Relaxed structures from a DFT study of Ti on Hf's site in free-standing monolayer 1T-HfS2

They can include metastable forms and reference structures, such as a clean host or a free molecule. Learned potentials proposed many of the starting structures, and made any amorphous part.

A slab (Hf35S72Ti, charge +2), relaxed in r2SCAN+rVV10:
108
Lattice="21.7999 0 0 -10.8999 18.8793 0 0 0 19" pbc="T T F"
S 16.352 1.071 7.903
S 12.734 1.052 8.027
S 20.185 1.103 8.022
S 0.067 4.247 8.032
S 14.557 4.199 8.04
S 18.176 4.227 7.995
S -1.82 7.371 8.03
S 1.837 7.357 8.044
S -0.018 10.503 8.027
S 3.635 10.469 8.034
S 9.086 13.499 8.044
S 1.791 13.634 8.008
S 5.449 13.572 8.021
S -1.856 13.655 8.048
S 7.278 16.652 7.973
S -0.027 16.794 8.032
S 3.61 16.78 7.98
S 1.881 1.117 8.082
S 5.438 1.059 8.116
S 9.083 1.059 8.065
S 3.684 4.223 8.055
S 7.289 4.201 8.083
S 10.919 4.199 8.065
S 5.473 7.332 8.058
S 9.102 7.335 8.09
S 12.727 7.349 8.082
S 16.345 7.367 8.057
S 7.275 10.431 8.059
S -3.662 10.519 8.06
S 10.908 10.488 8.126
S 14.505 10.534 8.104
S -5.51 13.678 8.112
S -3.686 16.803 8.087
S 12.662 13.771 8.234
S -7.404 16.793 8.228
S 10.604 17.066 8.633
Hf 18.152 0.03 9.172
Hf -1.82 3.216 9.378
Hf 3.589 12.577 9.437
Hf 1.791 15.727 9.441
Hf 5.382 15.718 9.379
Hf 3.635 18.872 9.439
Hf 7.293 0.024 9.522
Hf 10.91 0.006 9.478
Ti 0.259 0.447 9.509
Hf 12.739 3.144 9.481
Hf 5.498 3.168 9.542
Hf 9.113 3.153 9.513
Hf 16.368 3.164 9.456
Hf 1.91 3.311 9.507
Hf -3.627 6.329 9.472
Hf -0.007 6.347 9.46
Hf 3.664 6.347 9.5
Hf 7.294 6.285 9.531
Hf 10.92 6.277 9.522
Hf 14.544 6.294 9.499
Hf 5.429 9.405 9.496
Hf 12.722 9.415 9.545
Hf -5.452 9.452 9.507
Hf -1.828 9.47 9.475
Hf 1.795 9.46 9.46
Hf 7.181 12.438 9.499
Hf -3.649 12.605 9.505
Hf -0.025 12.596 9.462
Hf 8.879 15.382 9.504
Hf -1.823 15.744 9.486
Hf -5.446 15.757 9.541
Hf 3.694 0.033 9.635
Hf 9.096 9.397 9.553
Hf 10.919 12.522 9.62
Hf 14.524 12.585 9.554
Hf -9.051 15.737 9.838
S 9.474 17.716 10.382
S 18.238 1.987 10.78
S 5.588 17.851 10.767
S 10.94 2.089 10.926
S 14.595 2.069 10.879
S 0.025 2.189 10.934
S -1.806 5.245 10.888
S 12.751 5.222 10.937
S 16.39 5.212 10.906
S -3.628 8.399 10.924
S -0.009 8.418 10.91
S 3.611 8.409 10.937
S 5.391 11.516 10.935
S -1.825 11.557 10.92
S 1.797 11.553 10.898
S -3.64 14.705 10.949
S -0.002 14.696 10.902
S 3.622 14.69 10.866
S -1.791 17.838 10.931
S 1.866 17.829 10.883
S 7.298 2.111 10.964
S 3.648 2.185 10.978
S 9.106 5.237 10.961
S 1.814 5.308 10.951
S 5.455 5.273 10.955
S 7.249 8.384 10.957
S 10.912 8.368 10.978
S 14.556 8.375 10.953
S 9.028 11.503 10.976
S 12.728 11.514 11.013
S -5.455 11.553 10.96
S 7.142 14.618 10.958
S 10.781 14.629 11.032
S -5.422 17.853 11.006
S -9.136 18.033 10.994
S -7.246 14.694 11.097

A slab (Hf35S72Ti, charge +2), relaxed in r2SCAN+rVV10:
108
Lattice="21.7999 0 0 -10.8999 18.8793 0 0 0 19" pbc="T T F"
S 1.551 0.31 7.975
S 9.076 1.038 8.046
S 7.243 4.164 8.027
S 10.904 4.182 8.045
S -1.847 7.317 8.031
S 1.798 7.316 7.991
S 5.464 7.324 7.962
S 9.093 7.336 8.012
S 12.73 7.344 8.044
S -3.642 10.483 8.036
S -0.02 10.487 7.983
S 3.638 10.486 7.951
S 7.289 10.486 7.961
S 10.915 10.524 8.026
S 14.539 10.501 8.044
S -1.825 13.64 8.032
S 1.808 13.654 7.984
S 5.462 13.664 7.991
S 0.001 16.792 8.038
S 3.64 16.82 8.032
S 11.406 17.38 7.975
S 5.373 0.995 8.091
S 12.736 1.049 8.072
S 16.397 1.044 8.124
S 0.041 4.122 8.147
S 3.534 4.13 8.086
S 14.56 4.179 8.09
S 18.195 4.157 8.124
S 16.36 7.324 8.071
S -5.434 13.64 8.078
S 12.725 13.729 8.091
S 9.09 13.754 8.086
S -7.173 16.728 8.149
S -3.63 16.765 8.079
S 7.351 16.783 8.147
S 20.078 0.994 8.273
Hf 3.678 6.346 9.388
Hf 7.284 6.281 9.448
Hf -0.054 6.354 9.44
Hf 5.451 9.439 9.393
Hf 9.103 9.43 9.447
Hf 1.813 9.451 9.382
Hf 7.244 12.521 9.387
Hf 0.009 12.581 9.426
Hf 3.622 12.584 9.382
Hf 5.37 15.749 9.44
Hf 10.912 0.002 9.493
Hf 14.531 0.016 9.537
Hf 5.448 3.13 9.472
Hf 9.082 3.143 9.477
Hf 12.712 3.151 9.503
Hf 10.905 6.29 9.461
Hf 14.527 6.294 9.502
Hf 18.152 6.287 9.536
Hf 12.719 9.442 9.475
Hf 16.354 9.427 9.491
Hf -1.826 9.458 9.454
Hf -7.241 12.561 9.481
Hf -3.614 12.573 9.487
Hf 10.914 12.596 9.471
Hf -1.796 15.723 9.488
Hf 1.796 15.731 9.454
Hf -3.599 18.87 9.483
Hf 18.164 0.016 9.585
Hf 16.345 3.15 9.562
Hf 19.968 3.141 9.585
Hf -8.966 15.729 9.624
Hf -5.381 15.693 9.57
Hf -7.206 18.78 9.624
Hf 1.811 3.386 9.728
Hf 8.873 15.618 9.728
Ti 21.743 0.033 9.839
S 3.639 8.4 10.834
S 7.252 8.4 10.848
S 1.838 11.525 10.839
S 5.445 11.528 10.834
S 3.58 2.061 10.902
S 7.246 2.097 10.912
S 10.884 2.098 10.924
S 9.07 5.249 10.895
S 5.433 5.256 10.865
S 12.701 5.254 10.926
S -3.618 8.407 10.924
S 0.025 8.405 10.872
S 10.89 8.4 10.895
S 14.525 8.404 10.922
S -5.445 11.535 10.926
S -1.78 11.521 10.898
S 9.065 11.547 10.864
S 12.707 11.555 10.91
S 0.032 14.659 10.899
S 3.634 14.655 10.872
S 10.905 14.748 10.901
S -1.813 17.827 10.927
S 1.81 17.808 10.925
S 0.067 2.064 11.002
S 14.52 2.096 10.969
S 18.166 2.098 11.03
S -1.79 5.275 10.959
S 16.345 5.257 10.968
S 1.833 5.378 10.999
S -3.561 14.642 10.964
S 7.159 14.602 10.999
S -7.22 14.658 11
S -9.102 17.841 11.049
S -5.405 17.803 11
S 5.437 17.792 10.96
S 9.146 17.789 11.002

A slab (Hf35S72Ti, charge +2), relaxed in r2SCAN+rVV10:
108
Lattice="21.7999 0 0 -10.8999 18.8793 0 0 0 19" pbc="T T F"
S -1.825 7.316 7.918
S -3.653 10.484 7.926
S -0.003 10.481 7.918
S -7.874 17.4 7.918
S 1.937 0.322 7.988
S 12.7 1.043 8.042
S 16.363 1.026 7.999
S 0.104 4.118 8.042
S 18.206 4.141 7.978
S 14.533 4.176 8.003
S 1.844 7.308 7.959
S 5.481 7.312 8.008
S 9.077 7.324 8.041
S 12.706 7.343 8.005
S 16.346 7.331 7.967
S 3.653 10.48 7.954
S 7.273 10.482 8.005
S 10.891 10.5 8.005
S 14.519 10.531 7.988
S 1.823 13.648 7.955
S 5.454 13.634 8.002
S 9.058 13.649 8.043
S -1.828 13.665 7.97
S -0.009 16.816 8.012
S 3.63 16.785 8.006
S 7.254 16.751 8.043
S 20.101 0.93 8.083
S 9.037 1.04 8.12
S 3.605 4.113 8.133
S 7.245 4.159 8.116
S 10.875 4.176 8.063
S 12.693 13.743 8.058
S -5.451 13.762 8.072
S -3.724 16.784 8.155
S 10.762 16.783 8.151
S 5.372 1.01 8.282
Hf -0.041 6.329 9.343
Hf -1.79 3.096 9.431
Hf 16.365 3.136 9.425
Hf 3.687 6.349 9.419
Hf 14.535 6.286 9.415
Hf 18.157 6.264 9.394
Hf -1.817 9.427 9.356
Hf 1.818 9.442 9.35
Hf 12.718 9.444 9.433
Hf 16.332 9.427 9.406
Hf 5.458 9.453 9.426
Hf -3.61 12.512 9.36
Hf 0.01 12.575 9.353
Hf 3.621 12.574 9.396
Hf 10.871 12.563 9.44
Hf 14.513 12.606 9.433
Hf -1.731 15.743 9.428
Hf 1.838 15.725 9.427
Hf 7.232 18.861 9.435
Hf 10.908 0.014 9.518
Hf 14.523 -0.002 9.46
Hf 12.732 3.149 9.469
Hf 9.101 3.153 9.55
Hf 7.289 6.293 9.515
Hf 10.914 6.295 9.47
Hf 9.083 9.428 9.459
Hf 7.241 12.565 9.455
Hf 5.423 15.717 9.457
Hf 8.997 15.684 9.548
Hf 7.281 0.017 9.597
Hf 5.48 3.159 9.592
Hf 12.558 15.75 9.595
Ti 10.748 18.725 9.586
Hf 1.824 3.367 9.695
Hf -5.226 15.606 9.742
Hf 3.629 0.031 9.909
S 0.064 1.954 10.786
S -1.794 5.228 10.817
S 16.372 5.239 10.846
S -3.618 8.382 10.803
S -0.008 8.385 10.794
S 3.606 8.404 10.845
S -5.441 11.542 10.827
S -1.81 11.512 10.802
S 1.794 11.516 10.81
S 10.931 2.097 10.946
S 14.562 2.095 10.883
S 18.194 2.084 10.865
S 5.432 5.299 10.947
S 9.102 5.266 10.946
S 12.745 5.254 10.889
S 7.256 8.415 10.897
S 10.915 8.408 10.887
S 14.546 8.396 10.851
S 5.412 11.519 10.87
S 9.077 11.535 10.89
S 12.722 11.558 10.87
S 0.007 14.644 10.85
S 7.184 14.639 10.941
S 3.599 14.652 10.871
S -7.299 14.764 10.863
S 1.836 17.804 10.899
S 5.455 17.823 10.893
S 9.063 17.826 10.944
S 7.285 2.107 11.03
S 1.787 5.367 10.962
S -3.508 14.576 10.992
S 10.828 14.645 10.969
S -1.781 17.785 10.951
S 3.573 2.181 11.082
S -5.444 17.746 11.071
S -9.247 17.819 11.055

A slab (Hf35S72Ti), relaxed in r2SCAN+rVV10:
108
Lattice="21.7999 0 0 -10.8999 18.8793 0 0 0 19" pbc="T T F"
S 1.747 1.007 8.09
S 5.432 1.042 8.063
S 9.078 1.044 8.068
S 12.72 1.044 8.065
S 16.368 1.041 8.057
S 20.055 1.007 8.086
S 0.001 4.186 8.056
S 3.619 4.181 8.058
S 7.262 4.193 8.061
S 10.899 4.194 8.062
S 14.537 4.193 8.056
S 18.182 4.182 8.054
S -1.813 7.339 8.062
S 1.814 7.338 8.064
S 5.446 7.34 8.063
S 9.082 7.344 8.063
S 12.717 7.344 8.06
S 16.354 7.342 8.06
S -3.633 10.492 8.068
S 0 10.49 8.069
S 3.633 10.49 8.068
S 7.267 10.495 8.066
S 10.9 10.495 8.063
S 14.533 10.497 8.066
S -5.453 13.641 8.073
S -1.818 13.637 8.075
S 1.817 13.636 8.073
S 5.453 13.64 8.069
S 9.089 13.655 8.063
S 12.712 13.655 8.065
S -7.274 16.785 8.066
S -3.639 16.781 8.074
S -0.001 16.78 8.073
S 3.638 16.78 8.069
S 7.276 16.784 8.061
S 10.901 16.862 8.092
Hf 3.602 0 9.499
Hf 7.256 0.001 9.504
Hf 10.9 0 9.505
Hf 14.545 0.001 9.499
Hf 18.199 0.001 9.494
Hf -1.799 3.118 9.493
Hf 1.798 3.119 9.496
Hf 5.438 3.141 9.49
Hf 9.08 3.145 9.498
Hf 12.72 3.145 9.495
Hf 16.36 3.142 9.484
Hf -3.627 6.282 9.492
Hf 0 6.282 9.5
Hf 3.628 6.283 9.496
Hf 7.264 6.291 9.497
Hf 10.9 6.293 9.496
Hf 14.537 6.292 9.492
Hf -5.449 9.439 9.499
Hf -1.817 9.436 9.503
Hf 1.817 9.436 9.503
Hf 5.45 9.44 9.502
Hf 9.084 9.443 9.499
Hf 12.716 9.444 9.498
Hf -7.272 12.595 9.504
Hf -3.636 12.588 9.509
Hf 0 12.586 9.509
Hf 3.636 12.588 9.507
Hf 7.273 12.595 9.501
Hf 10.899 12.598 9.495
Hf -5.459 15.739 9.513
Hf -1.82 15.735 9.512
Hf 1.819 15.735 9.509
Hf 5.458 15.739 9.507
Hf -9.098 15.758 9.503
Hf 9.096 15.76 9.501
Ti -10.898 18.875 9.489
S -0.001 2.016 10.899
S 3.623 2.094 10.934
S 7.259 2.1 10.934
S 10.901 2.101 10.935
S 14.543 2.1 10.928
S 18.176 2.094 10.929
S -1.812 5.224 10.929
S 1.811 5.224 10.932
S 5.445 5.238 10.931
S 9.082 5.244 10.933
S 12.72 5.244 10.93
S 16.355 5.238 10.926
S -3.634 8.382 10.932
S 0 8.383 10.936
S 3.633 8.383 10.935
S 7.267 8.39 10.935
S 10.9 8.392 10.933
S 14.533 8.389 10.932
S -5.457 11.539 10.939
S -1.818 11.534 10.942
S 1.819 11.535 10.941
S 5.457 11.54 10.938
S 9.086 11.544 10.935
S 12.713 11.542 10.935
S -7.283 14.698 10.942
S -3.639 14.687 10.946
S 0.001 14.686 10.945
S 3.64 14.687 10.942
S 7.282 14.699 10.939
S 10.899 14.695 10.937
S -5.471 17.838 10.941
S -1.822 17.836 10.942
S 1.824 17.836 10.939
S 5.472 17.838 10.935
S -9.157 17.874 10.904
S 9.155 17.875 10.901

A slab (Hf35S72Ti, net moment 2 μB), relaxed in r2SCAN+rVV10:
108
Lattice="21.7999 0 0 -10.8999 18.8793 0 0 0 19" pbc="T T F"
S 20.016 1.036 8.048
S -0.001 4.204 8.036
S 3.629 4.196 8.043
S 18.171 4.194 8.045
S 1.781 1.039 8.053
S 5.435 1.039 8.057
S 9.08 1.043 8.061
S 12.721 1.043 8.062
S 16.365 1.039 8.061
S 7.264 4.194 8.051
S 10.901 4.194 8.054
S 14.537 4.194 8.053
S -1.815 7.345 8.059
S 1.814 7.345 8.058
S 5.447 7.345 8.058
S 9.083 7.344 8.058
S 12.718 7.344 8.059
S 16.353 7.344 8.06
S -3.634 10.493 8.066
S 0 10.493 8.066
S 3.633 10.494 8.066
S 7.267 10.496 8.066
S 10.9 10.494 8.064
S 14.533 10.496 8.066
S -5.454 13.644 8.074
S -1.818 13.639 8.071
S 1.819 13.639 8.072
S 5.454 13.644 8.075
S 9.086 13.653 8.079
S 12.713 13.655 8.078
S -7.283 16.776 8.069
S -3.643 16.777 8.069
S 0 16.778 8.067
S 3.643 16.778 8.071
S 7.282 16.777 8.072
S 10.896 16.833 8.104
Ti 0 0 9.5
Hf 7.229 0.001 9.497
Hf 10.9 0 9.499
Hf 14.571 0 9.501
Hf 18.263 0.003 9.502
Hf 1.793 3.102 9.463
Hf 5.429 3.127 9.475
Hf 9.076 3.136 9.485
Hf 12.723 3.136 9.487
Hf 16.369 3.128 9.477
Hf 20.006 3.099 9.465
Hf -3.624 6.276 9.494
Hf 0 6.275 9.499
Hf 3.624 6.276 9.492
Hf 7.26 6.285 9.49
Hf 10.9 6.289 9.491
Hf 14.54 6.286 9.492
Hf -5.45 9.44 9.499
Hf -1.817 9.436 9.501
Hf 1.817 9.436 9.501
Hf 5.45 9.44 9.499
Hf 9.083 9.444 9.497
Hf 12.717 9.444 9.497
Hf -7.276 12.604 9.506
Hf -3.64 12.594 9.507
Hf 0 12.591 9.506
Hf 3.64 12.594 9.508
Hf 7.276 12.603 9.506
Hf 10.9 12.605 9.5
Hf -1.823 15.744 9.511
Hf 1.824 15.743 9.512
Hf -9.106 15.781 9.536
Hf -5.469 15.752 9.523
Hf 5.471 15.753 9.523
Hf 9.107 15.778 9.537
Hf -7.363 18.877 9.498
S 0.004 2.047 10.896
S 3.619 2.103 10.928
S 7.257 2.102 10.927
S 10.899 2.102 10.931
S 14.543 2.103 10.93
S 18.182 2.103 10.931
S -1.813 5.225 10.921
S 1.814 5.227 10.92
S 5.447 5.236 10.923
S 9.081 5.24 10.926
S 12.718 5.241 10.927
S 16.354 5.236 10.925
S -3.633 8.384 10.933
S 0 8.386 10.934
S 3.634 8.384 10.932
S 7.267 8.386 10.932
S 10.9 8.387 10.932
S 14.533 8.386 10.933
S -5.453 11.536 10.94
S -1.818 11.536 10.939
S 1.817 11.536 10.94
S 5.452 11.535 10.94
S 9.085 11.534 10.94
S 12.715 11.534 10.94
S -3.636 14.686 10.946
S -0.001 14.686 10.943
S 3.636 14.685 10.947
S -5.464 17.841 10.938
S -1.821 17.837 10.936
S 1.82 17.836 10.937
S 5.465 17.84 10.941
S 9.119 17.841 10.948
S -7.271 14.685 10.955
S 7.27 14.683 10.956
S 10.901 14.675 10.964
S -9.116 17.844 10.952

A slab (Hf35S72Ti, charge +1, net moment 1 μB), relaxed in r2SCAN+rVV10:
108
Lattice="21.7999 0 0 -10.8999 18.8793 0 0 0 19" pbc="T T F"
S 1.744 1.006 8.093
S 5.429 1.041 8.061
S 9.077 1.044 8.063
S 12.722 1.044 8.064
S 16.369 1.041 8.062
S 20.054 1.006 8.094
S -0.001 4.183 8.064
S 3.617 4.18 8.061
S 7.26 4.191 8.059
S 10.899 4.192 8.061
S 14.538 4.191 8.06
S 18.181 4.18 8.062
S -1.813 7.334 8.068
S 1.811 7.334 8.067
S 5.443 7.338 8.063
S 9.081 7.342 8.061
S 12.717 7.341 8.061
S 16.355 7.337 8.064
S -3.633 10.487 8.066
S -0.001 10.485 8.067
S 3.632 10.487 8.066
S 7.266 10.494 8.063
S 10.899 10.493 8.06
S 14.533 10.494 8.063
S -5.454 13.64 8.067
S -1.819 13.634 8.066
S 1.817 13.634 8.066
S 5.453 13.64 8.067
S 9.088 13.654 8.061
S 12.711 13.654 8.061
S -7.277 16.785 8.062
S -3.641 16.78 8.067
S -0.001 16.779 8.065
S 3.64 16.78 8.067
S 7.275 16.786 8.063
S 10.899 16.864 8.094
Hf 3.601 -0.001 9.499
Hf 7.255 -0.001 9.5
Hf 10.899 -0.001 9.499
Hf 14.544 -0.001 9.501
Hf 18.196 0 9.5
Hf -1.801 3.117 9.502
Hf 1.798 3.116 9.501
Hf 5.438 3.139 9.491
Hf 9.079 3.144 9.496
Hf 12.719 3.143 9.497
Hf 16.359 3.141 9.492
Hf -3.628 6.281 9.5
Hf -0.001 6.28 9.509
Hf 3.626 6.281 9.499
Hf 7.262 6.29 9.496
Hf 10.899 6.292 9.496
Hf 14.535 6.29 9.496
Hf -5.45 9.438 9.5
Hf -1.817 9.434 9.504
Hf 1.816 9.434 9.504
Hf 5.449 9.437 9.5
Hf 9.083 9.441 9.496
Hf 12.716 9.442 9.497
Hf -7.272 12.593 9.499
Hf -3.637 12.587 9.503
Hf 0 12.584 9.503
Hf 3.636 12.586 9.503
Hf 7.271 12.593 9.499
Hf 10.899 12.596 9.493
Hf -5.46 15.738 9.507
Hf -1.82 15.733 9.503
Hf 1.819 15.733 9.503
Hf 5.458 15.737 9.508
Hf -9.098 15.756 9.5
Hf 9.096 15.758 9.501
Ti 10.899 18.875 9.501
S -0.001 2.013 10.908
S 3.624 2.091 10.937
S 7.258 2.097 10.932
S 10.899 2.097 10.933
S 14.54 2.097 10.933
S 18.175 2.091 10.938
S -1.813 5.222 10.94
S 1.812 5.223 10.94
S 5.446 5.236 10.932
S 9.081 5.242 10.932
S 12.717 5.242 10.933
S 16.352 5.237 10.933
S -3.634 8.383 10.937
S -0.001 8.384 10.941
S 3.633 8.383 10.936
S 7.267 8.389 10.934
S 10.899 8.391 10.933
S 14.532 8.389 10.934
S -5.457 11.539 10.936
S -1.819 11.535 10.939
S 1.818 11.535 10.939
S 5.455 11.539 10.936
S 9.086 11.542 10.933
S 12.713 11.542 10.933
S -7.283 14.697 10.938
S -3.639 14.685 10.939
S -0.001 14.684 10.938
S 3.637 14.685 10.94
S 7.281 14.697 10.939
S 10.899 14.693 10.937
S -5.471 17.835 10.938
S -1.823 17.833 10.936
S 1.821 17.832 10.936
S 5.469 17.835 10.939
S -9.156 17.871 10.907
S 9.155 17.871 10.908

A slab (Hf35S72Ti, charge +2), relaxed in HSE06:
108
Lattice="21.8967 0 0 -10.9484 18.9631 0 0 0 19" pbc="T T F"
S 16.426 1.076 7.905
S 12.792 1.057 8.036
S 20.288 1.104 8.027
S 14.622 4.218 8.047
S 18.257 4.248 7.999
S 0.068 4.267 8.032
S -1.828 7.406 8.038
S 1.846 7.391 8.048
S 3.652 10.517 8.041
S -0.018 10.551 8.038
S 5.474 13.634 8.026
S 9.127 13.557 8.045
S 1.8 13.695 8.019
S 7.316 16.727 7.978
S -0.025 16.868 8.044
S 3.626 16.855 7.987
S 1.881 1.12 8.08
S 5.464 1.063 8.118
S 9.126 1.063 8.074
S 3.703 4.243 8.055
S 7.324 4.22 8.09
S 10.969 4.217 8.075
S 5.499 7.364 8.063
S 9.145 7.367 8.098
S 12.784 7.381 8.092
S 16.419 7.401 8.067
S 7.308 10.475 8.062
S 10.959 10.532 8.131
S -3.677 10.566 8.073
S 14.572 10.579 8.114
S -5.531 13.737 8.122
S -1.862 13.716 8.061
S -3.699 16.876 8.096
S 12.723 13.832 8.239
S -7.433 16.864 8.231
S 10.639 17.155 8.628
Hf 18.234 0.032 9.166
Hf -1.825 3.229 9.373
Hf 3.605 12.633 9.441
Hf 1.799 15.797 9.448
Hf 5.406 15.786 9.38
Hf 3.653 18.956 9.442
Hf 7.327 0.026 9.525
Hf 10.96 0.007 9.485
Ti 0.265 0.454 9.5
Hf 5.524 3.183 9.541
Hf 9.156 3.167 9.518
Hf 12.799 3.157 9.486
Hf 16.443 3.179 9.455
Hf 1.921 3.329 9.501
Hf 7.327 6.313 9.535
Hf 10.971 6.305 9.528
Hf 14.612 6.322 9.504
Hf -3.64 6.357 9.476
Hf -0.006 6.375 9.46
Hf 3.681 6.375 9.499
Hf 5.453 9.444 9.498
Hf -5.473 9.495 9.516
Hf -1.835 9.513 9.482
Hf 1.804 9.502 9.464
Hf 7.211 12.489 9.498
Hf -3.664 12.662 9.515
Hf -0.025 12.653 9.471
Hf 8.918 15.447 9.5
Hf -5.469 15.829 9.545
Hf -1.83 15.815 9.496
Hf 3.711 0.033 9.629
Hf 9.138 9.438 9.555
Hf 12.782 9.457 9.55
Hf 10.968 12.575 9.617
Hf 14.59 12.641 9.558
Hf -9.09 15.806 9.834
S 9.538 17.789 10.371
S 18.321 1.995 10.769
S 5.619 17.933 10.76
S 10.99 2.099 10.928
S 14.663 2.078 10.878
S 0.031 2.188 10.921
S 12.809 5.245 10.939
S 16.465 5.234 10.905
S -1.81 5.264 10.883
S 1.824 5.329 10.945
S -3.642 8.435 10.927
S 3.629 8.445 10.935
S -0.006 8.453 10.91
S -1.831 11.608 10.925
S 1.809 11.603 10.9
S 5.419 11.567 10.934
S 0.001 14.762 10.907
S 3.643 14.756 10.866
S -1.8 17.919 10.934
S 1.877 17.908 10.885
S 7.328 2.12 10.963
S 3.662 2.192 10.969
S 5.478 5.295 10.951
S 9.147 5.26 10.962
S 7.282 8.422 10.956
S 10.96 8.406 10.979
S 14.621 8.412 10.956
S -5.48 11.606 10.964
S 9.07 11.557 10.971
S 12.784 11.567 11.011
S 7.177 14.681 10.953
S 10.828 14.698 11.021
S -3.657 14.772 10.953
S -5.449 17.933 11.003
S -9.188 18.12 10.973
S -7.281 14.762 11.095

A slab (Hf35S72Ti, charge +2), relaxed in HSE06:
108
Lattice="21.8967 0 0 -10.9484 18.9631 0 0 0 19" pbc="T T F"
S 1.557 0.295 7.963
S 7.271 4.19 8.047
S -1.858 7.358 8.047
S 1.804 7.357 8.015
S 5.484 7.363 7.987
S 9.127 7.372 8.035
S -0.026 10.538 8.004
S 3.649 10.535 7.975
S 7.314 10.532 7.987
S 10.955 10.571 8.047
S 1.81 13.717 8.004
S 5.479 13.723 8.015
S 3.647 16.894 8.048
S 11.471 17.466 7.963
S 5.394 1.005 8.108
S 9.112 1.047 8.063
S 16.467 1.047 8.13
S 12.788 1.056 8.086
S 3.546 4.164 8.11
S 10.948 4.205 8.063
S 14.62 4.201 8.101
S 18.276 4.179 8.13
S 12.781 7.38 8.062
S 16.428 7.361 8.086
S -3.664 10.534 8.055
S 14.598 10.548 8.062
S -5.464 13.705 8.095
S -1.84 13.705 8.051
S 9.115 13.811 8.109
S 12.775 13.789 8.108
S -3.652 16.843 8.095
S -0.006 16.87 8.056
S 0.047 4.156 8.162
S -7.21 16.805 8.163
S 7.372 16.845 8.162
S 20.171 0.997 8.269
Hf 3.693 6.386 9.412
Hf 1.814 9.5 9.401
Hf 5.47 9.484 9.417
Hf 0 12.642 9.442
Hf 3.628 12.642 9.401
Hf 7.264 12.572 9.411
Hf 10.955 0.006 9.507
Hf 14.591 0.019 9.544
Hf 5.467 3.149 9.486
Hf 9.118 3.161 9.491
Hf 12.766 3.168 9.513
Hf 7.313 6.312 9.469
Hf 10.95 6.32 9.476
Hf 14.588 6.324 9.512
Hf 18.228 6.317 9.544
Hf -0.059 6.394 9.456
Hf -1.841 9.506 9.47
Hf 9.138 9.474 9.469
Hf 12.77 9.486 9.49
Hf 16.421 9.472 9.507
Hf -7.281 12.619 9.493
Hf -3.637 12.632 9.501
Hf 10.955 12.654 9.485
Hf -1.81 15.797 9.502
Hf 1.796 15.805 9.47
Hf 5.382 15.818 9.456
Hf -3.621 18.959 9.494
Hf 18.244 0.013 9.584
Hf 16.417 3.164 9.561
Hf 20.059 3.157 9.584
Hf -9.007 15.804 9.634
Hf -5.408 15.764 9.582
Hf -7.242 18.861 9.634
Hf 8.89 15.676 9.75
Ti 21.838 0.034 9.797
Hf 1.818 3.426 9.75
S 3.586 2.073 10.903
S 7.273 2.11 10.921
S 10.931 2.111 10.933
S 5.452 5.281 10.881
S 9.108 5.274 10.909
S 12.756 5.278 10.934
S -3.639 8.443 10.933
S 0.017 8.449 10.886
S 3.648 8.445 10.854
S 7.279 8.44 10.867
S 10.936 8.438 10.909
S 14.585 8.441 10.932
S -5.477 11.589 10.935
S -1.796 11.578 10.911
S 1.837 11.582 10.855
S 5.459 11.582 10.854
S 9.101 11.601 10.88
S 12.758 11.61 10.92
S 0.024 14.73 10.911
S 3.64 14.724 10.887
S 10.946 14.821 10.903
S -1.827 17.911 10.936
S 1.817 17.893 10.934
S 0.072 2.057 10.979
S 14.586 2.108 10.97
S 18.251 2.105 11.022
S -1.802 5.294 10.962
S 16.416 5.277 10.97
S 1.834 5.42 11.021
S -7.259 14.727 11.008
S -3.585 14.712 10.975
S 7.172 14.664 11.021
S -9.159 17.93 11.037
S -5.435 17.886 11.008
S 5.463 17.877 10.962
S 9.203 17.872 10.978
